Relaxed structures: P6/mmm MgB2(10-11) on P4/mmm Sr2Nb5O9(001)

4 cells of MgB2(10-11) on 3 of Sr2Nb5O9(001), with [1-210] along [110]; the film is strained by +0.1% and −4.6% in the plane and +0.2% along its normal. The learned potential PET-MAD placed the film on the substrate, for up to three pairs of terminations. DFT then relaxed up to 6 Å on each side of the interface, with the rest of the substrate held and the rest of the film rigid, and the same atoms of each slab alone.

The interface (48 B, 24 Mg, 15 Nb, 27 O and 6 Sr atoms), relaxed in r2SCAN+rVV10:
120
Lattice="4.14 4.14 0 -8.28 4.14 0 0 0 38.4" pbc="T T F"
O -2.095 2.054 7.636
O 2.045 2.054 7.636
O -2.095 6.194 7.636
Sr -8.263 4.144 7.972
Sr -4.123 4.144 7.972
Sr 0.017 4.144 7.972
Nb -2.069 2.069 9.585
O -0.003 2.071 9.583
O -6.205 4.136 9.582
O -2.065 4.136 9.582
O 2.075 4.136 9.582
Nb -6.209 6.209 9.585
O -4.143 6.211 9.583
Nb -2.069 6.209 9.585
O -0.003 6.211 9.583
O -2.079 2.063 11.539
O 2.061 2.064 11.539
O -2.079 6.204 11.539
Sr -8.275 4.143 11.767
Sr -4.135 4.143 11.767
Sr 0.005 4.143 11.767
O -0.005 2.08 13.416
O 2.058 4.14 13.416
O -4.148 2.083 13.535
O -6.203 4.13 13.481
O -2.087 4.143 13.532
O -4.135 6.201 13.484
Nb -2.079 2.074 13.64
Nb -6.205 6.2 13.639
Nb -2.075 6.21 13.665
Nb -0.03 2.071 15.549
Nb 2.062 4.166 15.547
Nb -6.213 4.141 15.633
O -0.014 4.149 15.604
Nb -4.146 6.21 15.636
O -4.141 8.275 15.58
O -4.143 4.138 15.663
Nb -2.075 4.152 15.681
Nb -0.013 6.21 15.684
Nb -1.969 1.96 17.619
O 0.019 2.129 17.604
O 2.008 4.112 17.602
O -6.21 4.137 17.738
Nb -6.211 6.202 17.664
O -4.144 6.211 17.743
Nb -2.083 6.215 17.744
O -4.103 2.092 17.854
O -2.093 4.098 17.852
B -4.318 2.314 19.385
B -2.32 4.315 19.382
B 1.929 2.205 19.905
Mg -6.041 4.014 19.928
Mg -4.02 6.037 19.929
Mg 0.27 3.87 19.956
B -0.251 0.246 20.055
B -1.522 5.657 20.106
B -3.649 3.645 20.191
Mg -1.865 1.862 20.352
B 0.561 1.523 20.494
B 2.616 3.568 20.497
B -4.299 4.298 21.712
B -2.24 6.377 21.709
B -0.216 2.279 21.925
B 1.861 4.351 21.926
Mg -1.937 4.027 22.194
Mg 0.112 6.074 22.19
Mg -6.053 6.049 22.252
Mg -3.975 8.11 22.3
B -5.72 3.638 22.508
B -3.645 5.713 22.508
B -1.625 1.62 22.627
B 0.455 3.682 22.582
B -6.453 4.379 23.937
B -4.385 6.446 23.941
B -2.35 2.342 23.987
B -0.28 4.413 23.965
Mg -4.083 4.077 24.33
Mg -2.011 6.147 24.331
Mg 0.054 2.013 24.372
Mg 2.121 4.082 24.372
B -1.693 3.757 24.727
B -5.833 5.827 24.727
B 0.377 5.827 24.727
B -3.763 7.897 24.727
B -0.376 0.37 26.135
B -4.516 2.44 26.135
B 1.694 2.44 26.135
B -2.446 4.51 26.135
Mg -2.113 2.109 26.468
Mg -6.253 4.179 26.468
Mg -0.043 4.179 26.468
Mg -4.183 6.249 26.468
B 0.273 1.792 26.835
B -3.867 3.862 26.835
B 2.343 3.862 26.835
B -1.797 5.933 26.835
B -0.477 2.543 28.255
B -4.617 4.613 28.255
B 1.593 4.613 28.255
B -2.547 6.683 28.255
Mg -0.141 0.138 28.519
Mg -4.281 2.208 28.519
Mg 1.929 2.208 28.519
Mg -2.211 4.278 28.519
B -1.851 1.847 28.946
B -5.991 3.917 28.946
B 0.219 3.917 28.946
B -3.921 5.987 28.946
B -2.622 2.62 30.465
B -6.762 4.69 30.465
B -0.552 4.69 30.465
B -4.692 6.76 30.465
Mg -0.223 2.29 30.749
Mg -4.363 4.36 30.749
Mg 1.847 4.36 30.749
Mg -2.293 6.43 30.749
B -1.935 4.004 30.872
B -6.075 6.074 30.872
B 0.135 6.074 30.872
B -4.005 8.144 30.872

The strained slab of P6/mmm MgB2(10-11) alone (48 B and 24 Mg atoms), relaxed in r2SCAN+rVV10:
72
Lattice="4.14 4.14 0 -8.28 4.14 0 0 0 24" pbc="T T F"
B -0.181 0.187 6.476
B -4.321 2.257 6.476
B 1.889 2.257 6.476
B -2.251 4.327 6.476
Mg -1.892 1.897 6.63
Mg -6.032 3.967 6.63
Mg 0.178 3.967 6.63
Mg -3.962 6.037 6.63
B 0.522 1.551 6.865
B -3.618 3.621 6.865
B 2.592 3.621 6.865
B -1.548 5.691 6.865
B -0.236 2.306 8.457
B -4.376 4.376 8.457
B 1.834 4.376 8.457
B -2.306 6.446 8.457
Mg -1.944 4.015 8.846
Mg -6.084 6.085 8.846
Mg 0.126 6.085 8.846
Mg -4.014 8.155 8.846
B -1.601 1.601 9.125
B -5.741 3.671 9.125
B 0.469 3.671 9.125
B -3.671 5.741 9.125
B -2.355 2.356 10.567
B -6.495 4.426 10.567
B -0.285 4.426 10.567
B -4.425 6.496 10.567
Mg 0.04 2.03 10.934
Mg -4.1 4.1 10.934
Mg 2.11 4.1 10.934
Mg -2.03 6.17 10.934
B -1.706 3.774 11.297
B -5.846 5.844 11.297
B 0.365 5.844 11.297
B -3.776 7.914 11.297
B -0.389 0.387 12.705
B -4.529 2.457 12.705
B 1.681 2.457 12.705
B -2.459 4.527 12.705
Mg -2.126 2.126 13.039
Mg -6.266 4.196 13.039
Mg -0.056 4.196 13.039
Mg -4.196 6.266 13.039
B 0.261 1.809 13.406
B -3.88 3.879 13.406
B 2.33 3.879 13.406
B -1.809 5.949 13.406
B -0.489 2.559 14.826
B -4.629 4.629 14.826
B 1.581 4.629 14.826
B -2.559 6.699 14.826
Mg -0.154 0.154 15.09
Mg -4.294 2.224 15.09
Mg 1.916 2.224 15.09
Mg -2.224 4.295 15.09
B -1.863 1.864 15.517
B -6.003 3.934 15.517
B 0.207 3.934 15.517
B -3.933 6.004 15.517
B -2.635 2.636 17.036
B -6.775 4.707 17.036
B -0.565 4.707 17.036
B -4.705 6.777 17.036
Mg -0.236 2.307 17.319
Mg -4.376 4.377 17.319
Mg 1.834 4.377 17.319
Mg -2.306 6.447 17.319
B -1.947 4.02 17.443
B -6.087 6.09 17.443
B 0.123 6.09 17.443
B -4.017 8.16 17.443

The interface (48 B, 24 Mg, 15 Nb, 27 O and 6 Sr atoms), relaxed in r2SCAN+rVV10:
120
Lattice="4.14 4.14 0 -8.28 4.14 0 0 0 38.4" pbc="T T F"
O -4.139 2.073 7.417
O 0.001 2.073 7.417
O -6.215 4.143 7.415
O -2.075 4.143 7.415
O 2.065 4.143 7.415
O -4.139 6.213 7.417
Nb -2.065 2.077 7.535
Nb 2.075 2.077 7.535
Nb -2.065 6.217 7.535
Nb -4.139 2.069 9.474
Nb 0.001 2.069 9.474
Nb -6.207 4.134 9.475
Nb -2.067 4.134 9.475
Nb 2.073 4.134 9.475
Nb -4.139 6.209 9.474
O -8.279 4.139 9.598
O -4.139 4.139 9.598
O 0.001 4.139 9.598
Nb -2.068 2.071 11.515
Nb -6.208 6.211 11.515
Nb -2.068 6.211 11.515
O -4.14 2.07 11.665
O 0 2.07 11.665
O -6.21 4.14 11.665
O -2.07 4.14 11.665
O 2.07 4.14 11.665
O -4.14 6.21 11.665
Sr -4.12 4.135 13.435
Sr 0.016 4.156 13.435
Sr -4.129 8.264 13.395
O -1.93 1.991 13.561
O -2.173 6.264 13.57
O -6.196 6.186 13.651
O -4.114 2.074 15.195
O -2.018 4.118 15.37
Nb -2.033 2.08 15.517
Nb -2.002 6.168 15.531
O -6.197 4.118 15.63
O 2.139 4.122 15.575
Nb -6.166 6.183 15.611
O -4.085 6.165 15.638
O 0.029 2.064 15.703
O -2.469 2.136 17.335
Sr -4.119 4.052 17.297
Sr -4.15 8.247 17.287
Sr 0.18 4.172 17.407
O -1.664 6.011 17.389
O -6.095 6.257 17.569
Mg 2.217 2.226 19.651
B 1.935 4.654 20.027
B -0.248 2.583 20.062
B -4.236 4.571 20.051
B -2.401 6.861 20.155
Mg -3.92 2.26 20.298
Mg -1.955 4.286 20.305
B 0.512 3.96 20.394
Mg 0.095 0.214 20.458
B -5.707 4.006 20.528
B -3.687 6.036 20.563
B -1.571 1.884 20.661
B -2.339 2.658 22.12
B -6.482 4.739 22.068
B -0.293 4.745 22.085
B -4.412 6.798 22.08
Mg 0.095 2.32 22.445
Mg 2.135 4.36 22.441
Mg -4.072 4.39 22.457
Mg -1.994 6.454 22.483
B -3.72 1.964 22.778
B -1.652 4.037 22.78
B -7.875 4.051 22.797
B -5.79 6.104 22.783
B -0.322 0.64 24.196
B -4.478 2.713 24.207
B 1.75 2.706 24.185
B -2.397 4.788 24.211
Mg -2.074 2.388 24.578
Mg -6.213 4.458 24.578
Mg -0.002 4.456 24.581
Mg -4.144 6.53 24.578
B 0.318 2.064 24.952
B -3.822 4.134 24.952
B 2.388 4.134 24.952
B -1.752 6.204 24.952
B -0.436 2.816 26.36
B -4.576 4.886 26.36
B 1.634 4.886 26.36
B -2.506 6.956 26.36
Mg -0.102 0.415 26.693
Mg -4.242 2.485 26.693
Mg 1.968 2.485 26.693
Mg -2.172 4.555 26.693
B -1.856 2.169 27.06
B -5.996 4.239 27.06
B 0.214 4.239 27.06
B -3.926 6.309 27.06
B -2.606 2.919 28.481
B -6.746 4.989 28.481
B -0.536 4.989 28.481
B -4.676 7.059 28.481
Mg -0.2 2.584 28.745
Mg -4.34 4.654 28.745
Mg 1.87 4.654 28.745
Mg -2.27 6.724 28.745
B -3.98 2.224 29.171
B -8.12 4.293 29.171
B -1.91 4.293 29.171
B -6.05 6.364 29.171
B -0.611 0.926 30.69
B -4.751 2.996 30.69
B 1.459 2.996 30.69
B -2.681 5.066 30.69
Mg -2.353 2.667 30.974
Mg -6.493 4.737 30.974
Mg -0.283 4.737 30.974
Mg -4.423 6.807 30.974
B 0.076 2.31 31.097
B -4.064 4.38 31.097
B 2.146 4.38 31.097
B -1.994 6.45 31.097
